Relaxed structures from a DFT study of Pb on Ga's site in GaN (P63mc)

They can include metastable forms and reference structures, such as a clean host or a free molecule. Learned potentials proposed many of the starting structures, and made any amorphous part.

A periodic cell (Ga149N150Pb, charge +1), relaxed in r2SCAN:
300
Lattice="15.919 0 0 -7.9595 13.7863 0 0 0 15.5531" pbc="T T T"
Ga 3.258 1.844 0.009
Ga 6.384 1.84 0.001
Ga 9.532 1.84 0.001
Ga 12.659 1.844 0.009
Ga 4.784 4.601 0
Ga 7.958 4.599 0
Ga 11.132 4.602 0
Ga -1.636 4.658 0.009
Ga 1.633 4.658 0.009
Ga -3.196 7.367 0.001
Ga -0.001 7.367 0
Ga 3.193 7.367 0.001
Ga 6.369 7.351 0
Ga 9.547 7.351 0
Ga -4.77 10.094 0.001
Ga -1.592 10.111 -0.001
Ga 1.589 10.111 -0.001
Ga 4.767 10.094 0.001
Ga 7.958 10.098 0
Ga -6.336 12.799 0.009
Ga 6.334 12.8 0.009
Ga -3.173 12.86 0
Ga -0.001 12.866 -0.001
Ga 3.17 12.86 0
N 3.183 1.837 1.956
N 6.368 1.84 1.953
N 9.548 1.84 1.953
N 12.733 1.837 1.956
N -1.593 4.597 1.956
N 1.59 4.597 1.956
N 4.773 4.595 1.953
N 7.958 4.596 1.952
N 11.144 4.595 1.953
N -3.187 7.354 1.953
N -0.001 7.353 1.953
N 3.185 7.354 1.953
N 6.367 7.353 1.952
N 9.549 7.353 1.952
N -4.777 10.108 1.953
N -1.594 10.11 1.952
N 1.591 10.11 1.952
N 4.775 10.108 1.953
N 7.958 10.112 1.953
N -6.368 12.868 1.956
N -3.185 12.868 1.953
N -0.001 12.868 1.952
N 3.183 12.868 1.953
N 6.365 12.868 1.956
N -0.001 1.838 2.14
Ga 4.786 0.916 2.6
Ga 7.958 0.918 2.596
Ga 11.13 0.916 2.6
Ga 3.187 3.679 2.603
Ga 6.368 3.678 2.594
Ga 9.548 3.678 2.594
Ga 12.729 3.679 2.603
Ga -1.597 6.446 2.6
Ga 1.594 6.446 2.6
Ga 4.776 6.435 2.594
Ga 7.958 6.434 2.593
Ga 11.14 6.435 2.594
Ga -3.184 9.192 2.596
Ga -0.001 9.194 2.593
Ga 3.181 9.192 2.596
Ga 6.366 9.189 2.594
Ga 9.55 9.189 2.594
Ga -4.768 11.94 2.6
Ga -1.591 11.947 2.593
Ga 1.588 11.947 2.593
Ga 4.766 11.94 2.6
Ga 7.958 11.943 2.603
Ga 1.636 0.893 2.654
Ga 14.28 0.893 2.654
Ga -0.001 3.73 2.654
N 4.775 0.92 4.549
N 7.958 0.919 4.546
N 11.141 0.92 4.549
N 6.366 3.677 4.545
N 9.55 3.677 4.545
N -1.594 6.435 4.549
N 1.591 6.435 4.549
N 4.775 6.434 4.545
N 7.958 6.434 4.545
N 11.142 6.434 4.545
N -3.185 9.191 4.546
N -0.001 9.191 4.545
N 3.182 9.191 4.546
N 6.366 9.191 4.545
N 9.55 9.191 4.545
N -4.777 11.947 4.549
N -1.593 11.948 4.544
N 1.59 11.948 4.545
N 4.774 11.947 4.549
N 1.6 0.914 4.582
N 14.316 0.914 4.582
N -0.001 3.688 4.582
N 3.181 3.676 4.552
N 12.735 3.676 4.552
N 7.958 11.95 4.552
Ga -0.001 1.838 5.201
Ga 3.194 1.841 5.205
Ga 6.369 1.84 5.186
Ga 9.547 1.84 5.186
Ga 12.723 1.841 5.205
Ga -1.601 4.604 5.205
Ga 1.599 4.604 5.205
Ga 4.778 4.598 5.186
Ga 7.958 4.597 5.185
Ga 11.138 4.598 5.186
Ga -3.188 7.355 5.186
Ga -0.001 7.356 5.187
Ga 3.185 7.355 5.186
Ga 6.367 7.352 5.185
Ga 9.549 7.352 5.185
Ga -4.777 10.107 5.186
Ga -1.593 10.11 5.185
Ga 1.59 10.11 5.185
Ga 4.774 10.107 5.186
Ga 7.958 10.106 5.186
Ga -6.366 12.856 5.205
Ga -3.182 12.866 5.187
Ga -0.001 12.867 5.185
Ga 3.18 12.866 5.187
Ga 6.363 12.856 5.205
N 6.367 1.839 7.137
N 9.549 1.839 7.137
N 4.777 4.597 7.137
N 7.958 4.596 7.137
N 11.14 4.597 7.137
N -3.187 7.353 7.137
N -0.001 7.354 7.138
N 3.184 7.353 7.137
N 6.367 7.353 7.137
N 9.55 7.353 7.137
N -4.777 10.109 7.137
N -1.593 10.11 7.137
N 1.59 10.11 7.137
N 4.775 10.109 7.137
N 7.958 10.108 7.137
N -3.184 12.867 7.138
N -0.001 12.867 7.137
N 3.181 12.867 7.138
N -0.001 1.838 7.151
N 3.185 1.839 7.151
N 12.731 1.839 7.151
N -1.595 4.598 7.151
N 1.592 4.598 7.151
N -6.368 12.865 7.151
N 6.365 12.865 7.151
Ga 1.592 0.918 7.784
Ga 4.781 0.917 7.778
Ga 7.958 0.919 7.775
Ga 11.136 0.917 7.777
Ga 14.324 0.918 7.784
Ga -0.001 3.678 7.784
Ga 3.189 3.68 7.779
Ga 6.368 3.677 7.776
Ga 9.548 3.677 7.776
Ga 12.728 3.68 7.779
Ga -1.594 6.44 7.778
Ga 1.591 6.44 7.777
Ga 4.776 6.435 7.776
Ga 7.958 6.434 7.776
Ga 11.14 6.435 7.776
Ga -3.185 9.191 7.775
Ga -0.001 9.193 7.776
Ga 3.182 9.191 7.775
Ga 6.366 9.189 7.776
Ga 9.55 9.189 7.776
Ga -4.772 11.944 7.778
Ga -1.592 11.947 7.776
Ga 1.589 11.947 7.776
Ga 4.769 11.944 7.777
Ga 7.958 11.941 7.779
N 1.591 0.919 9.742
N 4.78 0.917 9.728
N 7.958 0.918 9.728
N 11.136 0.917 9.728
N 14.325 0.919 9.742
N -0.001 3.678 9.742
N 3.188 3.68 9.729
N 6.367 3.677 9.729
N 9.549 3.677 9.729
N 12.728 3.68 9.729
N -1.594 6.44 9.728
N 1.591 6.44 9.728
N 4.775 6.434 9.729
N 7.958 6.434 9.729
N 11.141 6.434 9.729
N -3.184 9.192 9.727
N -0.001 9.192 9.729
N 3.182 9.192 9.727
N 6.366 9.19 9.729
N 9.55 9.19 9.729
N -4.772 11.945 9.728
N -1.592 11.948 9.729
N 1.589 11.948 9.728
N 4.769 11.945 9.728
N 7.958 11.942 9.729
Ga -0.001 1.838 10.368
Ga 3.195 1.842 10.354
Ga 6.37 1.84 10.365
Ga 9.546 1.84 10.365
Ga 12.722 1.842 10.354
Ga -1.603 4.604 10.354
Ga 1.6 4.604 10.354
Ga 4.78 4.599 10.368
Ga 7.958 4.597 10.367
Ga 11.137 4.599 10.368
Ga -3.188 7.356 10.365
Ga -0.001 7.357 10.366
Ga 3.185 7.356 10.365
Ga 6.367 7.352 10.367
Ga 9.549 7.352 10.367
Ga -4.776 10.106 10.365
Ga -1.593 10.11 10.366
Ga 1.59 10.11 10.366
Ga 4.773 10.106 10.365
Ga 7.958 10.104 10.368
Ga -6.366 12.855 10.354
Ga -3.182 12.865 10.366
Ga -0.001 12.867 10.366
Ga 3.179 12.865 10.366
Ga 6.364 12.855 10.354
N 3.2 1.845 12.308
N 6.371 1.841 12.318
N 9.546 1.841 12.318
N 12.717 1.845 12.308
N -1.607 4.607 12.308
N 1.605 4.607 12.308
N 4.777 4.597 12.323
N 7.958 4.597 12.321
N 11.139 4.597 12.323
N -3.19 7.356 12.318
N -0.001 7.355 12.321
N 3.187 7.356 12.318
N 6.367 7.352 12.321
N 9.549 7.352 12.321
N -4.777 10.105 12.318
N -1.593 10.11 12.32
N 1.591 10.11 12.32
N 4.774 10.105 12.318
N 7.958 10.107 12.323
N -6.366 12.849 12.308
N 6.363 12.849 12.308
N -3.184 12.867 12.321
N -0.001 12.868 12.32
N 3.181 12.867 12.321
N -0.001 1.838 12.355
Ga 1.626 0.899 12.892
Ga 14.29 0.899 12.892
Ga -0.001 3.718 12.892
Ga 4.789 0.917 12.953
Ga 7.958 0.918 12.957
Ga 11.128 0.917 12.953
Ga 3.189 3.68 12.953
Ga 6.369 3.677 12.958
Ga 9.547 3.677 12.958
Ga 12.728 3.68 12.953
Ga -1.598 6.447 12.953
Ga 1.596 6.447 12.953
Ga 4.777 6.436 12.958
Ga 7.958 6.434 12.958
Ga 11.14 6.436 12.958
Ga -3.184 9.192 12.957
Ga -0.001 9.195 12.958
Ga 3.181 9.192 12.957
Ga 6.365 9.188 12.958
Ga 9.551 9.188 12.958
Ga -4.768 11.937 12.953
Ga -1.59 11.947 12.958
Ga 1.587 11.947 12.958
Ga 4.765 11.937 12.953
Ga 7.958 11.941 12.953
N 1.744 0.831 14.853
N 14.173 0.831 14.853
N 4.806 0.912 14.909
N 7.958 0.916 14.91
N 11.11 0.912 14.909
N 3.18 3.675 14.915
N 6.368 3.676 14.913
N 9.549 3.676 14.913
N 12.736 3.675 14.915
N -0.001 3.854 14.853
N 4.775 6.435 14.913
N 7.958 6.434 14.912
N 11.141 6.435 14.913
N -1.603 6.465 14.909
N 1.6 6.465 14.909
N -3.182 9.193 14.91
N -0.001 9.196 14.912
N 3.179 9.193 14.91
N 6.365 9.19 14.913
N 9.551 9.19 14.913
N -4.755 11.924 14.909
N -1.589 11.946 14.912
N 1.586 11.946 14.912
N 4.752 11.924 14.909
N 7.958 11.951 14.915
Pb -0.001 1.839 15.55

A periodic cell (Ga149N150Pb, net moment 1 μB), relaxed in r2SCAN:
300
Lattice="15.919 0 0 -7.9595 13.7863 0 0 0 15.5531" pbc="T T T"
Ga -0.004 1.836 0
Ga 12.738 1.836 0
Ga 3.172 1.854 0.002
Ga 9.562 1.854 0.002
Ga -1.593 4.589 -0.001
Ga 1.599 4.578 0.002
Ga 4.776 4.596 -0.001
Ga 7.958 4.596 -0.001
Ga 11.135 4.578 0.002
Ga -3.221 7.295 0.001
Ga 0.036 7.295 0.001
Ga 6.367 7.352 -0.001
Ga -4.844 10.107 0.001
Pb -1.593 10.11 0.01
Ga 1.659 10.107 0.001
Ga 4.794 10.112 0.002
Ga 7.94 10.112 0.002
Ga -6.374 12.871 -0.001
Ga -3.216 12.928 0.001
Ga 0.031 12.928 0.001
Ga 3.189 12.871 -0.001
Ga 6.367 12.871 0
N -0.002 1.838 1.953
N 3.18 1.84 1.955
N 6.367 1.839 1.953
N 9.554 1.84 1.955
N 12.736 1.838 1.953
N -1.593 4.598 1.954
N 1.591 4.591 1.955
N 4.774 4.595 1.953
N 7.96 4.595 1.953
N 11.143 4.591 1.955
N -3.188 7.353 1.956
N 0.003 7.353 1.956
N 3.184 7.352 1.953
N 6.367 7.353 1.953
N 9.55 7.352 1.953
N -4.778 10.107 1.956
N 1.593 10.107 1.956
N 4.779 10.112 1.955
N 7.955 10.112 1.955
N -6.366 12.866 1.954
N -3.183 12.87 1.956
N -0.002 12.87 1.956
N 3.181 12.866 1.954
N 6.367 12.869 1.953
N -1.593 10.11 2.233
Ga 1.59 0.919 2.593
Ga 4.772 0.928 2.597
Ga 7.962 0.928 2.597
Ga 11.144 0.919 2.593
Ga 14.326 0.919 2.593
Ga -0.001 3.675 2.593
Ga 3.184 3.677 2.596
Ga 6.367 3.678 2.592
Ga 9.55 3.677 2.596
Ga 12.735 3.675 2.593
Ga -1.593 6.434 2.598
Ga 1.597 6.427 2.597
Ga 4.777 6.433 2.592
Ga 7.957 6.433 2.592
Ga 11.137 6.427 2.597
Ga 3.192 9.189 2.597
Ga 6.367 9.19 2.596
Ga 9.542 9.189 2.597
Ga -4.776 11.948 2.598
Ga 1.591 11.948 2.598
Ga 4.776 11.949 2.593
Ga 7.958 11.949 2.593
Ga -3.223 9.169 2.661
Ga 0.038 9.169 2.661
Ga -1.593 11.993 2.661
N 1.59 0.92 4.545
N 4.773 0.923 4.548
N 7.961 0.923 4.548
N 11.144 0.92 4.545
N 14.327 0.919 4.546
N -0.001 3.675 4.545
N 3.184 3.677 4.547
N 6.367 3.677 4.544
N 9.55 3.677 4.547
N 12.735 3.675 4.545
N 1.593 6.43 4.548
N 4.776 6.433 4.544
N 7.958 6.433 4.544
N 11.141 6.43 4.548
N 3.187 9.191 4.548
N 6.367 9.19 4.547
N 9.547 9.191 4.548
N 4.776 11.949 4.545
N 7.958 11.949 4.545
N -1.593 6.435 4.552
N -3.204 9.179 4.597
N 0.019 9.179 4.597
N -4.775 11.948 4.552
N 1.59 11.948 4.552
N -1.593 11.971 4.597
Ga -0.001 1.838 5.185
Ga 3.181 1.841 5.185
Ga 6.367 1.841 5.185
Ga 9.553 1.841 5.185
Ga 12.735 1.838 5.185
Ga -1.593 4.592 5.184
Ga 1.592 4.592 5.185
Ga 4.776 4.596 5.185
Ga 7.958 4.596 5.185
Ga 11.142 4.592 5.185
Ga -3.189 7.34 5.206
Ga 0.004 7.34 5.206
Ga 3.185 7.351 5.185
Ga 6.367 7.352 5.185
Ga 9.549 7.351 5.185
Ga -4.79 10.112 5.206
Ga -1.593 10.11 5.186
Ga 1.604 10.112 5.206
Ga 4.778 10.111 5.185
Ga 7.956 10.111 5.185
Ga -6.371 12.869 5.184
Ga -3.193 12.877 5.206
Ga 0.008 12.877 5.206
Ga 3.186 12.869 5.184
Ga 6.367 12.868 5.185
N -0.001 1.838 7.137
N 3.181 1.839 7.137
N 6.367 1.841 7.136
N 9.553 1.839 7.137
N 12.735 1.838 7.137
N -1.593 4.591 7.135
N 1.591 4.593 7.137
N 4.775 4.596 7.137
N 7.959 4.596 7.137
N 11.143 4.593 7.137
N 3.185 7.352 7.136
N 6.367 7.352 7.137
N 9.549 7.352 7.136
N -1.593 10.11 7.144
N 4.777 10.111 7.137
N 7.957 10.111 7.137
N -6.372 12.87 7.135
N 3.187 12.87 7.135
N 6.367 12.868 7.137
N -3.186 7.347 7.153
N 0.001 7.347 7.153
N -4.782 10.112 7.153
N 1.597 10.112 7.153
N -3.189 12.871 7.153
N 0.004 12.871 7.153
Ga 1.59 0.92 7.776
Ga 4.774 0.926 7.778
Ga 7.96 0.926 7.778
Ga 11.144 0.92 7.776
Ga 14.327 0.919 7.776
Ga -0.001 3.675 7.776
Ga 3.184 3.677 7.776
Ga 6.367 3.678 7.777
Ga 9.55 3.677 7.776
Ga 12.735 3.675 7.776
Ga -1.593 6.425 7.778
Ga 1.597 6.429 7.778
Ga 4.776 6.433 7.777
Ga 7.958 6.433 7.777
Ga 11.137 6.429 7.778
Ga -3.185 9.191 7.779
Ga 0 9.191 7.779
Ga 3.19 9.188 7.778
Ga 6.367 9.19 7.776
Ga 9.544 9.188 7.778
Ga -1.593 11.948 7.779
Ga 4.777 11.949 7.776
Ga 7.957 11.949 7.776
Ga -4.784 11.952 7.778
Ga 1.599 11.952 7.778
N 1.59 0.92 9.729
N 4.775 0.927 9.726
N 7.959 0.927 9.726
N 11.144 0.92 9.729
N 14.327 0.919 9.729
N 0 3.675 9.729
N 3.184 3.677 9.727
N 6.367 3.678 9.729
N 9.55 3.677 9.727
N 12.734 3.675 9.729
N -1.593 6.425 9.724
N 1.598 6.429 9.726
N 4.776 6.433 9.729
N 7.957 6.433 9.729
N 11.136 6.429 9.726
N -3.186 9.19 9.735
N 0.001 9.19 9.735
N 3.191 9.187 9.726
N 6.367 9.19 9.727
N 9.543 9.187 9.726
N -1.593 11.95 9.735
N 4.776 11.949 9.729
N 7.958 11.949 9.729
N -4.784 11.953 9.724
N 1.599 11.953 9.724
Ga -0.001 1.838 10.368
Ga 3.181 1.841 10.367
Ga 6.367 1.841 10.368
Ga 9.553 1.841 10.367
Ga 12.735 1.838 10.368
Ga -1.593 4.59 10.369
Ga 1.592 4.592 10.367
Ga 4.775 4.596 10.368
Ga 7.959 4.596 10.368
Ga 11.142 4.592 10.367
Ga -3.186 7.341 10.351
Ga 0.001 7.341 10.351
Ga 3.186 7.351 10.368
Ga 6.367 7.353 10.368
Ga 9.548 7.351 10.368
Ga -4.788 10.114 10.351
Ga -1.593 10.11 10.37
Ga 1.603 10.114 10.351
Ga 4.778 10.111 10.367
Ga 7.956 10.111 10.367
Ga -6.373 12.87 10.369
Ga -3.194 12.875 10.351
Ga 0.009 12.875 10.351
Ga 3.188 12.87 10.369
Ga 6.367 12.868 10.368
N -0.002 1.838 12.321
N 3.179 1.841 12.318
N 6.367 1.839 12.321
N 9.555 1.841 12.318
N 12.736 1.838 12.321
N -1.593 4.59 12.323
N 1.592 4.59 12.318
N 4.775 4.595 12.32
N 7.959 4.595 12.32
N 11.142 4.59 12.318
N -3.187 7.33 12.298
N 0.002 7.33 12.298
N 3.184 7.352 12.321
N 6.367 7.353 12.32
N 9.55 7.352 12.321
N -4.797 10.119 12.298
N -1.593 10.11 12.345
N 1.612 10.119 12.298
N 4.78 10.112 12.318
N 7.954 10.112 12.318
N -6.373 12.87 12.323
N -3.203 12.881 12.298
N 0.018 12.881 12.298
N 3.188 12.87 12.323
N 6.367 12.868 12.321
Ga -3.223 9.169 12.898
Ga 0.038 9.169 12.898
Ga -1.593 11.993 12.898
Ga 1.59 0.921 12.96
Ga 4.77 0.928 12.957
Ga 7.964 0.928 12.957
Ga 11.144 0.921 12.96
Ga 14.327 0.919 12.959
Ga 0 3.674 12.96
Ga 3.183 3.677 12.959
Ga 6.367 3.678 12.96
Ga 9.55 3.677 12.959
Ga 12.734 3.674 12.96
Ga -1.593 6.43 12.953
Ga 1.596 6.425 12.957
Ga 4.777 6.433 12.96
Ga 7.957 6.433 12.96
Ga 11.138 6.425 12.957
Ga 3.193 9.191 12.957
Ga 6.367 9.191 12.959
Ga 9.541 9.191 12.957
Ga 4.778 11.949 12.96
Ga 7.956 11.949 12.96
Ga -4.78 11.95 12.953
Ga 1.595 11.95 12.953
N -3.393 9.07 14.823
N 0.208 9.07 14.823
N -1.593 12.189 14.823
N 1.588 0.921 14.914
N 11.146 0.921 14.914
N 14.326 0.919 14.912
N 4.757 0.961 14.91
N 7.977 0.961 14.91
N -0.001 3.673 14.914
N 3.186 3.678 14.911
N 6.367 3.683 14.913
N 9.548 3.678 14.911
N 12.734 3.673 14.914
N -1.593 6.434 14.913
N 1.618 6.398 14.91
N 4.781 6.43 14.913
N 7.953 6.43 14.913
N 11.116 6.398 14.91
N 3.228 9.185 14.91
N 6.367 9.188 14.911
N 9.506 9.185 14.91
N -4.776 11.948 14.913
N 1.591 11.948 14.913
N 4.778 11.95 14.914
N 7.956 11.95 14.914
Ga 6.367 1.849 15.55
Ga 3.193 7.347 15.55
Ga 9.541 7.347 15.55

A periodic cell (Ga149N150Pb, charge -1), relaxed in r2SCAN:
300
Lattice="15.919 0 0 -7.9595 13.7863 0 0 0 15.5531" pbc="T T T"
Ga -0.001 1.838 0.001
Ga 3.182 1.838 0.001
Ga 6.364 1.831 0.003
Ga 9.554 1.831 0.003
Ga 12.736 1.838 0.001
Ga -1.592 4.594 0.001
Ga 1.591 4.594 0.001
Ga 4.778 4.597 0.004
Ga 11.139 4.597 0.004
Ga -3.177 7.354 0.003
Ga -0.001 7.354 0.004
Ga 3.176 7.354 0.003
Ga -4.772 10.116 0.003
Ga -1.592 10.111 -0.002
Ga 1.59 10.111 -0.002
Ga 4.77 10.116 0.003
Ga 7.959 10.106 0.004
Ga -6.369 12.868 0.001
Ga -3.184 12.867 0.004
Ga -0.001 12.866 -0.002
Ga 3.182 12.867 0.004
Ga 6.368 12.868 0.001
Ga 7.959 4.555 0.071
Ga 6.332 7.373 0.071
Ga 9.586 7.373 0.071
N -0.001 1.838 1.953
N 3.182 1.837 1.953
N 6.364 1.833 1.956
N 9.554 1.833 1.956
N 12.736 1.837 1.953
N -1.591 4.595 1.953
N 1.59 4.595 1.953
N 4.776 4.596 1.959
N 7.959 4.566 2.011
N 11.142 4.596 1.959
N -3.179 7.353 1.956
N -0.001 7.354 1.955
N 3.177 7.353 1.956
N 6.341 7.368 2.011
N 9.576 7.368 2.011
N -4.773 10.115 1.956
N -1.591 10.111 1.952
N 1.59 10.111 1.952
N 4.772 10.115 1.956
N 7.959 10.109 1.959
N -6.368 12.869 1.953
N -3.183 12.867 1.955
N -0.001 12.866 1.952
N 3.182 12.867 1.955
N 6.367 12.869 1.953
Ga 1.59 0.92 2.593
Ga 4.773 0.917 2.592
Ga 7.959 0.917 2.592
Ga 11.145 0.917 2.592
Ga 14.327 0.92 2.593
Ga -0.001 3.676 2.593
Ga 3.181 3.675 2.591
Ga 6.358 3.665 2.614
Ga 9.56 3.665 2.614
Ga 12.737 3.675 2.591
Ga -1.589 6.433 2.592
Ga 1.588 6.433 2.592
Ga 4.761 6.432 2.614
Ga 7.959 6.434 2.582
Ga 11.157 6.432 2.614
Ga -3.183 9.192 2.592
Ga -0.001 9.192 2.592
Ga 3.181 9.192 2.592
Ga 6.361 9.204 2.614
Ga 9.556 9.204 2.614
Ga -1.592 11.948 2.592
Ga 1.59 11.948 2.592
Ga -4.775 11.952 2.592
Ga 4.774 11.952 2.592
Ga 7.959 11.951 2.591
N 1.59 0.92 4.545
N 4.773 0.918 4.544
N 7.959 0.916 4.543
N 11.145 0.918 4.544
N 14.327 0.92 4.545
N -0.001 3.676 4.545
N 3.178 3.674 4.542
N 12.74 3.674 4.542
N -1.59 6.432 4.544
N 1.589 6.432 4.544
N 7.959 6.434 4.546
N -3.182 9.192 4.543
N -0.001 9.191 4.545
N 3.181 9.192 4.543
N -1.592 11.948 4.545
N 1.591 11.948 4.545
N -4.776 11.951 4.544
N 4.775 11.951 4.544
N 7.959 11.954 4.542
N 6.361 3.671 4.561
N 9.556 3.671 4.561
N 4.768 6.431 4.561
N 11.15 6.431 4.561
N 6.365 9.199 4.561
N 9.552 9.199 4.561
Ga -0.001 1.838 5.184
Ga 3.182 1.838 5.184
Ga 6.366 1.831 5.185
Ga 9.552 1.831 5.185
Ga 12.736 1.838 5.184
Ga -1.591 4.595 5.184
Ga 1.59 4.595 5.184
Ga 4.767 4.591 5.185
Ga 7.959 4.596 5.183
Ga 11.151 4.591 5.185
Ga -3.178 7.356 5.185
Ga -0.001 7.353 5.184
Ga 3.176 7.356 5.185
Ga 6.368 7.352 5.183
Ga 9.55 7.352 5.183
Ga -4.771 10.114 5.185
Ga -1.591 10.111 5.184
Ga 1.59 10.111 5.184
Ga 4.769 10.114 5.185
Ga 7.959 10.119 5.185
Ga -6.368 12.869 5.184
Ga -3.184 12.867 5.184
Ga -0.001 12.866 5.184
Ga 3.183 12.867 5.184
Ga 6.367 12.869 5.184
N -0.001 1.838 7.137
N 3.182 1.837 7.136
N 6.367 1.829 7.133
N 9.551 1.829 7.133
N 12.736 1.837 7.136
N -1.591 4.595 7.136
N 1.59 4.595 7.136
N 4.766 4.59 7.129
N 7.959 4.594 7.139
N 11.152 4.59 7.129
N -3.176 7.357 7.133
N -0.001 7.354 7.135
N 3.175 7.357 7.133
N 6.365 7.354 7.139
N 9.552 7.354 7.139
N -4.768 10.115 7.133
N -1.591 10.111 7.136
N 1.59 10.111 7.136
N 4.767 10.115 7.133
N 7.959 10.12 7.129
N -6.368 12.869 7.136
N -3.184 12.867 7.135
N -0.001 12.865 7.136
N 3.182 12.867 7.135
N 6.367 12.869 7.136
Ga 1.591 0.919 7.776
Ga 4.773 0.917 7.775
Ga 7.959 0.916 7.777
Ga 11.145 0.917 7.775
Ga 14.327 0.919 7.776
Ga -0.001 3.676 7.776
Ga 3.179 3.674 7.778
Ga 6.357 3.669 7.757
Ga 9.561 3.669 7.757
Ga 12.738 3.674 7.778
Ga -1.59 6.433 7.775
Ga 1.589 6.433 7.775
Ga 4.764 6.429 7.757
Ga 7.959 6.434 7.778
Ga 11.154 6.429 7.757
Ga -3.182 9.192 7.777
Ga -0.001 9.191 7.776
Ga 3.181 9.192 7.777
Ga 6.366 9.203 7.757
Ga 9.552 9.203 7.757
Ga -1.592 11.948 7.776
Ga 1.591 11.948 7.776
Ga -4.776 11.951 7.775
Ga 4.774 11.951 7.775
Ga 7.959 11.953 7.778
N 1.59 0.92 9.728
N 4.771 0.916 9.726
N 7.959 0.918 9.729
N 11.147 0.916 9.726
N 14.328 0.92 9.728
N -0.001 3.675 9.728
N 3.178 3.673 9.73
N 6.346 3.663 9.7
N 9.572 3.663 9.7
N 12.74 3.673 9.73
N -1.588 6.431 9.726
N 1.586 6.431 9.726
N 4.753 6.423 9.7
N 7.959 6.434 9.75
N 11.165 6.423 9.7
N -3.184 9.191 9.729
N -0.001 9.191 9.728
N 3.182 9.191 9.729
N 6.365 9.216 9.7
N 9.552 9.216 9.7
N -1.593 11.948 9.728
N 1.591 11.948 9.728
N -4.776 11.954 9.726
N 4.775 11.954 9.726
N 7.959 11.955 9.73
Ga 7.959 4.549 10.308
Ga 6.326 7.376 10.308
Ga 9.591 7.376 10.308
Ga -0.001 1.838 10.367
Ga 3.182 1.837 10.368
Ga 6.363 1.832 10.366
Ga 9.555 1.832 10.366
Ga 12.736 1.837 10.368
Ga -1.59 4.595 10.368
Ga 1.589 4.595 10.368
Ga 4.772 4.594 10.359
Ga 11.145 4.594 10.359
Ga -3.177 7.352 10.366
Ga -0.001 7.353 10.367
Ga 3.176 7.352 10.366
Ga -4.773 10.117 10.366
Ga -1.592 10.111 10.369
Ga 1.59 10.111 10.369
Ga 4.772 10.117 10.366
Ga 7.959 10.113 10.359
Ga -6.367 12.869 10.368
Ga -3.184 12.867 10.367
Ga -0.001 12.866 10.369
Ga 3.183 12.867 10.367
Ga 6.366 12.869 10.368
N 7.959 4.331 12.218
N 6.138 7.485 12.218
N 9.78 7.485 12.218
N -0.001 1.838 12.32
N 3.179 1.836 12.322
N 6.346 1.793 12.318
N 9.572 1.793 12.318
N 12.738 1.836 12.322
N -1.589 4.593 12.322
N 1.588 4.593 12.322
N 4.775 4.595 12.32
N 11.143 4.595 12.32
N -3.134 7.357 12.318
N -0.001 7.356 12.319
N 3.133 7.357 12.318
N -1.587 10.113 12.321
N 1.585 10.113 12.321
N 7.959 10.11 12.32
N -4.747 10.151 12.318
N 4.746 10.151 12.318
N -6.369 12.872 12.322
N -3.182 12.866 12.319
N -0.001 12.861 12.321
N 3.18 12.866 12.319
N 6.367 12.872 12.322
Ga 1.588 0.921 12.961
Ga 4.763 0.903 12.963
Ga 7.959 0.91 12.956
Ga 11.155 0.903 12.963
Ga 14.33 0.921 12.961
Ga 6.341 3.617 12.958
Ga 9.577 3.617 12.958
Ga -0.001 3.672 12.961
Ga 3.179 3.674 12.959
Ga 12.739 3.674 12.959
Ga -1.572 6.431 12.963
Ga 1.571 6.431 12.963
Ga 4.711 6.441 12.958
Pb 7.959 6.434 12.976
Ga 11.207 6.441 12.959
Ga -3.177 9.195 12.956
Ga -0.001 9.191 12.959
Ga 3.176 9.195 12.956
Ga 6.329 9.243 12.958
Ga 9.589 9.243 12.959
Ga -1.592 11.948 12.959
Ga 1.591 11.948 12.959
Ga -4.769 11.967 12.963
Ga 4.767 11.967 12.963
Ga 7.959 11.953 12.959
N 1.59 0.92 14.914
N 4.771 0.917 14.917
N 7.959 0.918 14.913
N 11.147 0.917 14.917
N 14.328 0.92 14.914
N -0.001 3.675 14.914
N 3.185 3.678 14.914
N 6.369 3.673 14.917
N 9.549 3.673 14.917
N 12.733 3.678 14.914
N -1.588 6.431 14.917
N 1.587 6.431 14.917
N 4.773 6.437 14.917
N 11.145 6.437 14.917
N -3.184 9.191 14.913
N -0.001 9.19 14.914
N 3.182 9.191 14.913
N 6.363 9.191 14.917
N 9.555 9.191 14.917
N -1.593 11.949 14.914
N 1.592 11.949 14.914
N 7.959 11.946 14.914
N -4.776 11.953 14.917
N 4.775 11.953 14.917
N 7.959 6.434 15.231
